Relaxed structures from a DFT study of Co at the Σ13 (431)[-111] symmetric tilt grain boundary in fcc Cu

They can include metastable forms and reference structures, such as a clean host or a free molecule. Learned potentials proposed many of the starting structures, and made any amorphous part.

A periodic cell (Cu204), relaxed in r2SCAN with the first 30 atoms held:
204
Lattice="8.2576 5.2632 0 -2.0644 10.5264 0 0 0 24.3957" pbc="T T T"
Cu -0.011 1.46 0
Cu 4.099 2.841 0
Cu 1.796 4.2 0
Cu 4.048 5.269 0
Cu 2.053 6.723 0
Cu -0.03 8.105 0
Cu 6.164 8.105 0
Cu 3.86 9.463 0
Cu -0.081 10.531 0
Cu 6.112 10.532 0
Cu 4.118 11.986 0
Cu 5.925 14.727 0
Cu 0.014 5.767 1.167
Cu 6.208 5.767 1.167
Cu 2.079 11.029 1.167
Cu 2.089 2.034 1.319
Cu 4.154 7.297 1.319
Cu 6.218 12.56 1.319
Cu -0.046 3.351 1.593
Cu 2.018 8.614 1.593
Cu 4.084 13.877 1.593
Cu -0.046 3.351 22.803
Cu 2.018 8.614 22.803
Cu 4.084 13.877 22.803
Cu 2.089 2.034 23.076
Cu 4.154 7.297 23.076
Cu 6.218 12.56 23.076
Cu 0.014 5.767 23.229
Cu 6.208 5.767 23.229
Cu 2.079 11.029 23.229
Cu 4.133 4.703 2.206
Cu 0.003 9.968 2.204
Cu 6.2 9.966 2.212
Cu 0.052 0.908 2.384
Cu 2.117 6.161 2.385
Cu 4.183 11.419 2.375
Cu 0.014 7.602 2.744
Cu 6.209 7.604 2.749
Cu 2.076 12.865 2.731
Cu 6.165 14.294 3.049
Cu 2.034 3.76 3.062
Cu 4.1 9.015 3.061
Cu 0.022 5.153 3.512
Cu 6.216 5.158 3.504
Cu 2.084 10.406 3.495
Cu 2.086 1.343 3.787
Cu 4.154 6.594 3.794
Cu 6.218 11.869 3.793
Cu 0.007 2.739 4.132
Cu 2.069 7.984 4.12
Cu 4.136 13.264 4.089
Cu 4.125 4.128 4.548
Cu -0.007 9.401 4.543
Cu 6.191 9.403 4.564
Cu 0.02 0.319 4.843
Cu 4.149 10.827 4.825
Cu 2.085 5.561 4.854
Cu 0.019 6.986 5.203
Cu 6.214 6.993 5.205
Cu 2.077 12.247 5.168
Cu 4.129 8.383 5.544
Cu 6.199 13.678 5.531
Cu 2.064 3.141 5.564
Cu 0.01 4.552 5.937
Cu 6.204 4.555 5.903
Cu 2.068 9.791 5.892
Cu 4.144 5.96 6.245
Cu 0.003 11.247 6.232
Cu 6.206 11.254 6.25
Cu 4.146 12.671 6.52
Cu 0.02 2.138 6.618
Cu 2.086 7.364 6.605
Cu 4.129 3.532 6.963
Cu 0.006 8.802 6.953
Cu 6.195 8.808 6.984
Cu 2.067 4.96 7.344
Cu 4.124 10.2 7.26
Cu 6.196 15.496 7.3
Cu 0.034 6.395 7.637
Cu 6.222 6.389 7.619
Cu 2.066 11.64 7.555
Cu 4.149 7.744 8.016
Cu 6.225 13.086 8.003
Cu 2.075 2.529 8.051
Cu 6.191 3.958 8.338
Cu 2.062 9.145 8.324
Cu -0.004 3.936 8.395
Cu 4.125 5.361 8.685
Cu -0.013 10.626 8.651
Cu 6.183 10.658 8.671
Cu 4.142 12.091 8.873
Cu 0.046 1.508 9.105
Cu 2.136 6.785 9.178
Cu 4.134 2.905 9.418
Cu 0.03 8.199 9.428
Cu 6.213 8.177 9.436
Cu 4.119 9.522 9.674
Cu 2.038 4.346 9.815
Cu 6.161 14.905 9.774
Cu 2.066 11.004 9.878
Cu 0.025 5.831 9.995
Cu 6.201 5.824 9.981
Cu 6.277 12.491 10.517
Cu 2.15 1.884 10.579
Cu 4.2 7.203 10.66
Cu 4.117 13.834 10.807
Cu 0.015 3.215 10.872
Cu 2.059 8.61 10.912
Cu 4.121 4.762 11.029
Cu -0.031 10.018 11.026
Cu 6.232 10.024 11.019
Cu 4.152 11.44 11.089
Cu 0.287 1.061 12.171
Cu 2.148 3.749 12.197
Cu 0.14 5.223 12.205
Cu 6.258 5.285 12.204
Cu 2.337 6.35 12.171
Cu 0.035 7.672 12.188
Cu 6.237 7.723 12.185
Cu 4.121 9.188 12.195
Cu 1.949 10.938 12.199
Cu 6.184 14.326 12.197
Cu 4.149 11.422 13.319
Cu 4.114 4.752 13.369
Cu -0.038 10.01 13.368
Cu 6.23 10.01 13.38
Cu 0.009 3.198 13.516
Cu 2.054 8.598 13.476
Cu 4.113 13.821 13.582
Cu 4.196 7.191 13.714
Cu 2.142 1.874 13.805
Cu 6.277 12.482 13.867
Cu 0.016 5.823 14.411
Cu 6.19 5.811 14.426
Cu 2.059 10.992 14.52
Cu 2.028 4.337 14.579
Cu 6.153 14.894 14.62
Cu 4.112 9.502 14.72
Cu 4.128 2.895 14.975
Cu 0.026 8.192 14.967
Cu 6.206 8.164 14.959
Cu 2.133 6.777 15.213
Cu 0.04 1.498 15.289
Cu 4.135 12.084 15.525
Cu 4.114 5.35 15.713
Cu -0.021 10.618 15.744
Cu 6.173 10.65 15.724
Cu -0.013 3.926 16
Cu 6.184 3.949 16.06
Cu 2.055 9.135 16.073
Cu 2.069 2.522 16.34
Cu 4.144 7.733 16.38
Cu 6.22 13.078 16.389
Cu 0.028 6.388 16.761
Cu 6.217 6.381 16.78
Cu 2.059 11.632 16.84
Cu 2.059 4.952 17.051
Cu 4.117 10.19 17.135
Cu 6.19 15.489 17.096
Cu 4.123 3.525 17.434
Cu -0.001 8.796 17.444
Cu 6.189 8.802 17.413
Cu 0.016 2.132 17.776
Cu 2.083 7.357 17.791
Cu 4.142 12.664 17.876
Cu 6.202 11.247 18.145
Cu 4.139 5.953 18.151
Cu -0.002 11.241 18.163
Cu 0.005 4.545 18.46
Cu 6.199 4.548 18.494
Cu 2.062 9.785 18.505
Cu 2.06 3.135 18.831
Cu 4.125 8.376 18.853
Cu 6.195 13.672 18.864
Cu 0.017 6.98 19.192
Cu 6.212 6.987 19.19
Cu 2.074 12.241 19.226
Cu 2.083 5.556 19.541
Cu 0.016 0.314 19.553
Cu 4.146 10.822 19.57
Cu 4.122 4.124 19.849
Cu 6.188 9.399 19.833
Cu -0.01 9.397 19.854
Cu 0.005 2.734 20.265
Cu 2.068 7.978 20.277
Cu 4.135 13.259 20.306
Cu 2.084 1.338 20.608
Cu 4.152 6.588 20.603
Cu 6.217 11.864 20.602
Cu 0.02 5.15 20.884
Cu 6.214 5.154 20.894
Cu 2.081 10.402 20.902
Cu 2.032 3.756 21.332
Cu 4.098 9.013 21.336
Cu 6.162 14.291 21.345
Cu 6.207 7.601 21.645
Cu 0.013 7.599 21.65
Cu 2.076 12.861 21.662
Cu 0.052 0.905 22.014
Cu 2.117 6.157 22.013
Cu 4.183 11.417 22.021
Cu 4.131 4.697 22.191
Cu 0 9.964 22.193
Cu 6.198 9.963 22.184

A periodic cell (CoCu203, net moment 2 μB), relaxed in r2SCAN with the first 30 atoms held:
204
Lattice="8.2576 5.2632 0 -2.0644 10.5264 0 0 0 24.3957" pbc="T T T"
Cu -0.011 1.46 0
Cu 4.099 2.841 0
Cu 1.796 4.2 0
Cu 4.048 5.269 0
Cu 2.053 6.723 0
Cu -0.03 8.105 0
Cu 6.164 8.105 0
Cu 3.86 9.463 0
Cu -0.081 10.531 0
Cu 6.112 10.532 0
Cu 4.118 11.986 0
Cu 5.925 14.727 0
Cu 0.014 5.767 1.167
Cu 6.208 5.767 1.167
Cu 2.079 11.029 1.167
Cu 2.089 2.034 1.319
Cu 4.154 7.297 1.319
Cu 6.218 12.56 1.319
Cu -0.046 3.351 1.593
Cu 2.018 8.614 1.593
Cu 4.084 13.877 1.593
Cu -0.046 3.351 22.803
Cu 2.018 8.614 22.803
Cu 4.084 13.877 22.803
Cu 2.089 2.034 23.076
Cu 4.154 7.297 23.076
Cu 6.218 12.56 23.076
Cu 0.014 5.767 23.229
Cu 6.208 5.767 23.229
Cu 2.079 11.029 23.229
Cu 4.131 4.706 2.213
Cu 0.002 9.969 2.214
Cu 6.196 9.969 2.214
Cu 0.051 0.904 2.393
Cu 2.115 6.167 2.393
Cu 4.179 11.431 2.393
Cu 0.012 7.603 2.752
Cu 6.205 7.603 2.752
Cu 2.077 12.866 2.752
Cu 2.031 3.76 3.071
Cu 4.095 9.024 3.071
Cu 6.16 14.286 3.071
Cu 0.018 5.153 3.514
Cu 6.211 5.153 3.514
Cu 2.082 10.416 3.515
Cu 2.084 1.341 3.804
Cu 4.149 6.604 3.803
Cu 6.212 11.867 3.804
Cu 0.001 2.734 4.137
Cu 2.066 7.998 4.137
Cu 4.13 13.26 4.138
Cu 4.118 4.139 4.565
Cu -0.011 9.402 4.566
Cu 6.182 9.403 4.565
Cu 0.013 0.31 4.863
Cu 2.078 5.573 4.863
Cu 4.142 10.836 4.864
Cu 0.012 6.989 5.212
Cu 6.205 6.99 5.212
Cu 2.077 12.253 5.213
Cu 2.057 3.14 5.569
Cu 4.121 8.403 5.569
Cu 6.185 13.666 5.569
Cu -0.001 4.547 5.935
Cu 6.192 4.547 5.935
Cu 2.064 9.811 5.936
Cu 4.132 5.985 6.261
Cu 0.004 11.248 6.261
Cu 6.197 11.248 6.262
Cu 0.01 2.129 6.625
Cu 2.074 7.392 6.625
Cu 4.139 12.655 6.628
Cu 4.12 3.541 6.986
Cu -0.01 8.804 6.985
Cu 6.185 8.805 6.985
Cu 2.055 4.959 7.332
Cu 4.119 10.223 7.334
Cu 6.183 15.485 7.331
Cu 0.014 6.392 7.634
Cu 6.207 6.392 7.633
Cu 2.078 11.655 7.635
Cu 2.065 2.535 8.055
Cu 4.129 7.799 8.056
Cu 6.193 13.061 8.059
Cu -0.015 3.929 8.393
Cu 2.047 9.192 8.393
Cu 4.114 14.457 8.392
Cu 4.117 5.379 8.682
Cu -0.015 10.642 8.681
Cu 6.18 10.642 8.684
Cu 0.034 1.509 9.12
Cu 2.1 6.77 9.119
Cu 4.162 12.033 9.127
Cu 4.119 2.928 9.446
Cu -0.011 8.192 9.443
Cu 6.181 8.193 9.441
Cu 2.021 4.365 9.805
Cu 4.079 9.629 9.806
Cu 6.148 14.893 9.804
Cu 0.006 5.826 9.991
Cu 6.198 5.828 9.992
Cu 2.064 11.089 9.994
Cu 2.106 1.917 10.588
Cu 4.175 7.178 10.591
Cu 6.242 12.442 10.596
Cu -0.029 3.238 10.871
Cu 2.039 8.49 10.871
Cu 4.105 13.761 10.872
Cu 4.118 4.765 11.032
Cu -0.011 10.028 11.032
Cu 6.179 10.027 11.032
Cu 0.266 1.062 12.162
Cu 2.065 3.796 12.196
Cu 0.072 5.256 12.207
Cu 6.275 5.25 12.207
Cu 2.327 6.318 12.159
Cu 0.025 7.683 12.184
Cu 6.22 7.677 12.185
Cu 4.142 9.055 12.196
Cu 2.156 10.497 12.206
Cu 4.395 11.587 12.166
Co 2.081 12.935 12.191
Cu 6.203 14.327 12.197
Cu 4.107 4.755 13.364
Cu -0.021 10.017 13.365
Cu 6.168 10.015 13.366
Cu -0.038 3.219 13.516
Cu 2.03 8.47 13.514
Cu 4.098 13.745 13.517
Cu 2.094 1.904 13.791
Cu 4.163 7.166 13.787
Cu 6.232 12.43 13.783
Cu -0.012 5.815 14.419
Cu 6.18 5.819 14.417
Cu 2.046 11.08 14.414
Cu 2.005 4.353 14.587
Cu 4.063 9.617 14.586
Cu 6.134 14.882 14.589
Cu 4.108 2.919 14.946
Cu -0.021 8.182 14.95
Cu 6.17 8.183 14.952
Cu 0.022 1.498 15.273
Cu 2.088 6.759 15.275
Cu 4.152 12.023 15.266
Cu 4.101 5.37 15.713
Cu -0.03 10.632 15.715
Cu 6.164 10.632 15.713
Cu -0.028 3.918 16.003
Cu 2.034 9.181 16.001
Cu 4.101 14.445 16.003
Cu 2.055 2.526 16.335
Cu 4.118 7.79 16.334
Cu 6.183 13.052 16.331
Cu 0.003 6.384 16.766
Cu 6.196 6.384 16.766
Cu 2.068 11.647 16.763
Cu 2.043 4.949 17.063
Cu 4.106 10.212 17.061
Cu 6.171 15.475 17.064
Cu 4.109 3.534 17.41
Cu -0.021 8.797 17.411
Cu 6.174 8.798 17.412
Cu 0.003 2.121 17.769
Cu 2.067 7.385 17.769
Cu 4.131 12.647 17.765
Cu 4.124 5.978 18.133
Cu -0.004 11.241 18.134
Cu 6.189 11.241 18.133
Cu -0.01 4.539 18.462
Cu 6.183 4.538 18.462
Cu 2.055 9.803 18.46
Cu 2.049 3.132 18.826
Cu 4.114 8.396 18.826
Cu 6.178 13.658 18.826
Cu 0.006 6.983 19.183
Cu 6.2 6.983 19.183
Cu 2.071 12.246 19.182
Cu 0.008 0.304 19.532
Cu 2.072 5.567 19.532
Cu 4.137 10.831 19.531
Cu 4.112 4.134 19.831
Cu -0.017 9.397 19.831
Cu 6.176 9.397 19.831
Cu -0.002 2.728 20.26
Cu 2.062 7.992 20.259
Cu 4.126 13.254 20.259
Cu 2.081 1.335 20.592
Cu 4.145 6.598 20.592
Cu 6.209 11.861 20.592
Cu 0.014 5.148 20.882
Cu 6.207 5.147 20.882
Cu 2.079 10.411 20.881
Cu 2.028 3.756 21.324
Cu 4.092 9.02 21.324
Cu 6.157 14.283 21.323
Cu 0.01 7.599 21.641
Cu 6.203 7.599 21.642
Cu 2.075 12.862 21.642
Cu 0.05 0.9 22.005
Cu 2.114 6.163 22.005
Cu 4.178 11.426 22.004
Cu 4.128 4.7 22.184
Cu -0.001 9.963 22.183
Cu 6.192 9.963 22.184

A periodic cell (CoCu203, net moment 1.9 μB), relaxed in r2SCAN with the first 30 atoms held:
204
Lattice="8.2576 5.2632 0 -2.0644 10.5264 0 0 0 24.3957" pbc="T T T"
Cu -0.011 1.46 0
Cu 4.099 2.841 0
Cu 1.796 4.2 0
Cu 4.048 5.269 0
Cu 2.053 6.723 0
Cu -0.03 8.105 0
Cu 6.164 8.105 0
Cu 3.86 9.463 0
Cu -0.081 10.531 0
Cu 6.112 10.532 0
Cu 4.118 11.986 0
Cu 5.925 14.727 0
Cu 0.014 5.767 1.167
Cu 6.208 5.767 1.167
Cu 2.079 11.029 1.167
Cu 2.089 2.034 1.319
Cu 4.154 7.297 1.319
Cu 6.218 12.56 1.319
Cu -0.046 3.351 1.593
Cu 2.018 8.614 1.593
Cu 4.084 13.877 1.593
Cu -0.046 3.351 22.803
Cu 2.018 8.614 22.803
Cu 4.084 13.877 22.803
Cu 2.089 2.034 23.076
Cu 4.154 7.297 23.076
Cu 6.218 12.56 23.076
Cu 0.014 5.767 23.229
Cu 6.208 5.767 23.229
Cu 2.079 11.029 23.229
Cu 4.133 4.709 2.214
Cu 0.005 9.973 2.215
Cu 6.198 9.972 2.214
Cu 0.052 0.907 2.393
Cu 2.116 6.17 2.393
Cu 4.181 11.433 2.392
Cu 0.013 7.606 2.751
Cu 6.207 7.606 2.751
Cu 2.078 12.869 2.751
Cu 2.033 3.764 3.069
Cu 4.098 9.027 3.069
Cu 6.162 14.29 3.069
Cu 0.021 5.157 3.515
Cu 6.214 5.157 3.514
Cu 2.086 10.42 3.515
Cu 2.087 1.346 3.803
Cu 4.151 6.609 3.803
Cu 6.215 11.872 3.803
Cu 0.005 2.74 4.136
Cu 2.069 8.002 4.136
Cu 4.133 13.265 4.136
Cu 4.121 4.145 4.565
Cu -0.007 9.408 4.565
Cu 6.186 9.407 4.565
Cu 0.018 0.315 4.861
Cu 2.082 5.579 4.863
Cu 4.146 10.841 4.863
Cu 0.017 6.996 5.212
Cu 6.21 6.996 5.21
Cu 2.081 12.26 5.213
Cu 2.061 3.147 5.568
Cu 4.125 8.409 5.567
Cu 6.19 13.673 5.566
Cu 0.004 4.555 5.935
Cu 6.198 4.554 5.933
Cu 2.069 9.818 5.936
Cu 4.138 5.992 6.261
Cu 0.01 11.256 6.26
Cu 6.203 11.255 6.259
Cu 0.015 2.137 6.624
Cu 2.08 7.4 6.626
Cu 4.145 12.662 6.625
Cu 4.126 3.55 6.985
Cu -0.003 8.813 6.984
Cu 6.189 8.812 6.983
Cu 2.061 4.969 7.331
Cu 4.126 10.231 7.331
Cu 6.191 15.495 7.328
Cu 0.021 6.401 7.635
Cu 6.213 6.4 7.631
Cu 2.087 11.664 7.636
Cu 2.072 2.545 8.054
Cu 4.135 7.806 8.056
Cu 6.201 13.071 8.053
Cu -0.01 3.94 8.389
Cu 2.056 9.202 8.391
Cu 4.122 14.465 8.386
Cu 4.123 5.389 8.683
Cu -0.002 10.652 8.679
Cu 6.19 10.653 8.679
Cu 0.041 1.519 9.119
Cu 2.109 6.782 9.127
Cu 4.173 12.046 9.128
Cu 4.129 2.94 9.441
Cu -0.003 8.203 9.438
Cu 6.187 8.203 9.44
Cu 2.027 4.376 9.8
Cu 4.088 9.638 9.798
Cu 6.157 14.908 9.796
Cu 0.016 5.838 9.996
Cu 6.203 5.831 9.991
Cu 2.078 11.098 9.996
Cu 2.119 1.929 10.582
Cu 4.184 7.191 10.601
Cu 6.25 12.464 10.585
Cu -0.018 3.26 10.859
Cu 2.042 8.517 10.868
Cu 4.115 13.796 10.867
Cu 4.118 4.777 11.037
Cu -0.012 10.039 11.03
Cu 6.178 10.054 11.026
Cu 0.264 1.074 12.119
Cu 2.31 6.325 12.115
Cu 6.22 7.727 12.149
Cu 4.38 11.6 12.112
Cu 2.058 3.804 12.194
Cu 0.062 5.264 12.216
Co 6.248 5.308 12.243
Cu 0.019 7.693 12.173
Cu 4.126 9.086 12.193
Cu 2.126 10.53 12.215
Cu 2.088 12.956 12.155
Cu 6.187 14.35 12.191
Cu 4.076 4.732 13.372
Cu -0.036 10.011 13.365
Cu 6.152 10.023 13.364
Cu -0.046 3.21 13.504
Cu 2.028 8.473 13.504
Cu 4.077 13.745 13.505
Cu 4.174 7.148 13.737
Cu 2.099 1.9 13.771
Cu 6.218 12.436 13.765
Cu -0.031 5.811 14.426
Cu 2.04 11.067 14.428
Cu 6.163 5.802 14.463
Cu 1.979 4.339 14.593
Cu 4.056 9.599 14.59
Cu 6.117 14.873 14.587
Cu -0.028 8.176 14.946
Cu 6.164 8.176 14.943
Cu 4.098 2.905 14.956
Cu 0.018 1.494 15.267
Cu 2.085 6.753 15.257
Cu 4.146 12.015 15.263
Cu 4.084 5.357 15.714
Cu -0.039 10.625 15.712
Cu 6.153 10.626 15.712
Cu -0.043 3.909 16.004
Cu 2.027 9.169 16.002
Cu 4.091 14.427 16.012
Cu 2.047 2.517 16.333
Cu 4.114 7.776 16.324
Cu 6.179 13.043 16.329
Cu -0.002 6.379 16.766
Cu 6.189 6.381 16.785
Cu 2.062 11.639 16.769
Cu 2.033 4.942 17.062
Cu 4.098 10.203 17.061
Cu 6.162 15.47 17.06
Cu 4.1 3.526 17.415
Cu -0.027 8.792 17.41
Cu 6.164 8.792 17.411
Cu -0.003 2.117 17.769
Cu 2.062 7.377 17.763
Cu 4.127 12.638 17.768
Cu 4.117 5.971 18.134
Cu -0.011 11.235 18.134
Cu 6.183 11.235 18.133
Cu -0.016 4.534 18.462
Cu 6.177 4.531 18.465
Cu 2.049 9.794 18.461
Cu 2.043 3.127 18.827
Cu 4.108 8.388 18.824
Cu 6.173 13.653 18.824
Cu 0.003 6.979 19.182
Cu 6.196 6.98 19.191
Cu 2.066 12.241 19.184
Cu 0.003 0.3 19.531
Cu 2.067 5.563 19.531
Cu 4.132 10.824 19.531
Cu 4.107 4.129 19.834
Cu -0.022 9.393 19.831
Cu 6.172 9.393 19.831
Cu -0.005 2.724 20.261
Cu 2.059 7.987 20.259
Cu 4.123 13.249 20.259
Cu 2.077 1.331 20.593
Cu 4.142 6.593 20.593
Cu 6.206 11.857 20.591
Cu 0.011 5.145 20.882
Cu 6.204 5.143 20.884
Cu 2.075 10.407 20.882
Cu 2.025 3.754 21.324
Cu 4.09 9.016 21.322
Cu 6.154 14.279 21.321
Cu 0.008 7.596 21.641
Cu 6.202 7.597 21.644
Cu 2.073 12.859 21.642
Cu 0.048 0.897 22.005
Cu 2.113 6.161 22.005
Cu 4.177 11.423 22.005
Cu 4.125 4.697 22.186
Cu -0.004 9.96 22.184
Cu 6.19 9.961 22.184

A periodic cell (CoCu203, net moment 1.9 μB), relaxed in r2SCAN with the first 30 atoms held:
204
Lattice="8.2576 5.2632 0 -2.0644 10.5264 0 0 0 24.3957" pbc="T T T"
Cu -0.011 1.46 0
Cu 4.099 2.841 0
Cu 1.796 4.2 0
Cu 4.048 5.269 0
Cu 2.053 6.723 0
Cu -0.03 8.105 0
Cu 6.164 8.105 0
Cu 3.86 9.463 0
Cu -0.081 10.531 0
Cu 6.112 10.532 0
Cu 4.118 11.986 0
Cu 5.925 14.727 0
Cu 0.014 5.767 1.167
Cu 6.208 5.767 1.167
Cu 2.079 11.029 1.167
Cu 2.089 2.034 1.319
Cu 4.154 7.297 1.319
Cu 6.218 12.56 1.319
Cu -0.046 3.351 1.593
Cu 2.018 8.614 1.593
Cu 4.084 13.877 1.593
Cu -0.046 3.351 22.803
Cu 2.018 8.614 22.803
Cu 4.084 13.877 22.803
Cu 2.089 2.034 23.076
Cu 4.154 7.297 23.076
Cu 6.218 12.56 23.076
Cu 0.014 5.767 23.229
Cu 6.208 5.767 23.229
Cu 2.079 11.029 23.229
Cu 4.131 4.704 2.213
Cu 0.002 9.968 2.213
Cu 6.195 9.967 2.213
Cu 0.05 0.903 2.393
Cu 2.115 6.166 2.393
Cu 4.179 11.429 2.392
Cu 0.012 7.602 2.753
Cu 6.205 7.602 2.753
Cu 2.076 12.865 2.753
Cu 2.031 3.758 3.072
Cu 4.095 9.022 3.071
Cu 6.16 14.285 3.071
Cu 0.017 5.15 3.514
Cu 6.21 5.151 3.514
Cu 2.082 10.414 3.514
Cu 2.084 1.339 3.804
Cu 4.148 6.602 3.804
Cu 6.212 11.866 3.803
Cu 0.001 2.732 4.137
Cu 2.065 7.995 4.137
Cu 4.129 13.258 4.137
Cu 4.117 4.136 4.565
Cu -0.012 9.401 4.566
Cu 6.181 9.4 4.565
Cu 0.013 0.308 4.864
Cu 2.076 5.57 4.864
Cu 4.141 10.834 4.863
Cu 0.011 6.987 5.211
Cu 6.205 6.987 5.212
Cu 2.076 12.25 5.213
Cu 2.056 3.136 5.572
Cu 4.12 8.4 5.569
Cu 6.184 13.663 5.569
Cu -0.002 4.544 5.936
Cu 6.191 4.544 5.935
Cu 2.063 9.807 5.935
Cu 4.131 5.982 6.261
Cu 0.003 11.245 6.263
Cu 6.196 11.245 6.261
Cu 0.009 2.126 6.626
Cu 2.073 7.389 6.627
Cu 4.137 12.652 6.627
Cu 4.118 3.539 6.984
Cu -0.011 8.802 6.984
Cu 6.184 8.802 6.985
Cu 2.053 4.956 7.334
Cu 4.118 10.219 7.332
Cu 6.181 15.483 7.332
Cu 0.013 6.388 7.632
Cu 6.206 6.389 7.632
Cu 2.076 11.651 7.636
Cu 2.065 2.528 8.067
Cu 4.128 7.794 8.057
Cu 6.192 13.059 8.057
Cu -0.016 3.923 8.395
Cu 2.046 9.188 8.391
Cu 4.11 14.452 8.392
Cu 4.114 5.377 8.682
Cu -0.017 10.637 8.687
Cu 6.179 10.639 8.682
Cu 0.034 1.507 9.126
Cu 2.098 6.77 9.126
Cu 4.165 12.031 9.124
Cu 4.115 2.923 9.444
Cu -0.012 8.183 9.439
Cu 6.18 8.189 9.443
Cu 2.015 4.362 9.804
Cu 4.081 9.623 9.8
Cu 6.142 14.89 9.803
Cu -0.001 5.82 9.987
Cu 6.193 5.824 9.988
Cu 2.068 11.083 9.99
Co 2.102 1.909 10.634
Cu 4.173 7.178 10.602
Cu 6.238 12.439 10.599
Cu -0.032 3.232 10.88
Cu 2.037 8.501 10.875
Cu 4.101 13.76 10.872
Cu 4.111 4.761 11.03
Cu -0.02 10.007 11.032
Cu 6.172 10.024 11.032
Cu 0.249 1.054 12.189
Cu 2.068 3.828 12.201
Cu 0.065 5.262 12.205
Cu 6.257 5.255 12.203
Cu 2.324 6.337 12.178
Cu 0.023 7.685 12.193
Cu 6.21 7.684 12.195
Cu 4.128 9.072 12.196
Cu 2.129 10.529 12.207
Cu 4.388 11.592 12.177
Cu 2.088 12.959 12.194
Cu 6.191 14.325 12.197
Cu 4.101 4.764 13.368
Cu -0.028 10.02 13.365
Cu 6.165 10.02 13.366
Cu -0.033 3.225 13.512
Cu 2.029 8.493 13.517
Cu 4.095 13.752 13.518
Cu 2.103 1.911 13.763
Cu 4.163 7.177 13.787
Cu 6.229 12.434 13.787
Cu -0.012 5.82 14.417
Cu 6.182 5.823 14.413
Cu 2.05 11.086 14.419
Cu 2.003 4.359 14.595
Cu 4.066 9.623 14.59
Cu 6.131 14.885 14.589
Cu 4.108 2.925 14.95
Cu -0.022 8.187 14.951
Cu 6.174 8.187 14.951
Cu 0.028 1.502 15.265
Cu 2.089 6.766 15.27
Cu 4.153 12.029 15.27
Cu 4.102 5.375 15.714
Cu -0.028 10.638 15.712
Cu 6.166 10.637 15.713
Cu -0.029 3.921 16.003
Cu 2.035 9.186 16.003
Cu 4.1 14.45 16.003
Cu 2.056 2.528 16.329
Cu 4.121 7.794 16.334
Cu 6.184 13.056 16.334
Cu 0.004 6.388 16.765
Cu 6.199 6.387 16.764
Cu 2.069 11.651 16.766
Cu 2.043 4.953 17.064
Cu 4.108 10.216 17.063
Cu 6.172 15.479 17.062
Cu 4.109 3.538 17.412
Cu -0.02 8.801 17.411
Cu 6.174 8.801 17.412
Cu 0.004 2.124 17.765
Cu 2.068 7.388 17.767
Cu 4.132 12.652 17.768
Cu 4.126 5.981 18.134
Cu -0.003 11.244 18.133
Cu 6.19 11.244 18.134
Cu -0.009 4.542 18.46
Cu 6.184 4.542 18.461
Cu 2.056 9.805 18.461
Cu 2.05 3.134 18.825
Cu 4.114 8.398 18.827
Cu 6.178 13.662 18.826
Cu 0.007 6.986 19.183
Cu 6.201 6.986 19.182
Cu 2.072 12.249 19.183
Cu 0.009 0.307 19.531
Cu 2.073 5.57 19.531
Cu 4.137 10.833 19.532
Cu 4.112 4.136 19.831
Cu -0.017 9.4 19.831
Cu 6.177 9.4 19.831
Cu -0.002 2.73 20.258
Cu 2.062 7.993 20.259
Cu 4.127 13.257 20.26
Cu 2.081 1.337 20.592
Cu 4.146 6.6 20.592
Cu 6.21 11.863 20.592
Cu 0.015 5.15 20.881
Cu 6.208 5.15 20.881
Cu 2.079 10.413 20.881
Cu 2.028 3.758 21.323
Cu 4.093 9.021 21.324
Cu 6.157 14.284 21.324
Cu 0.01 7.6 21.642
Cu 6.204 7.6 21.642
Cu 2.075 12.863 21.642
Cu 0.05 0.901 22.004
Cu 2.114 6.164 22.005
Cu 4.178 11.427 22.005
Cu 4.129 4.702 22.183
Cu 0 9.965 22.183
Cu 6.193 9.965 22.183
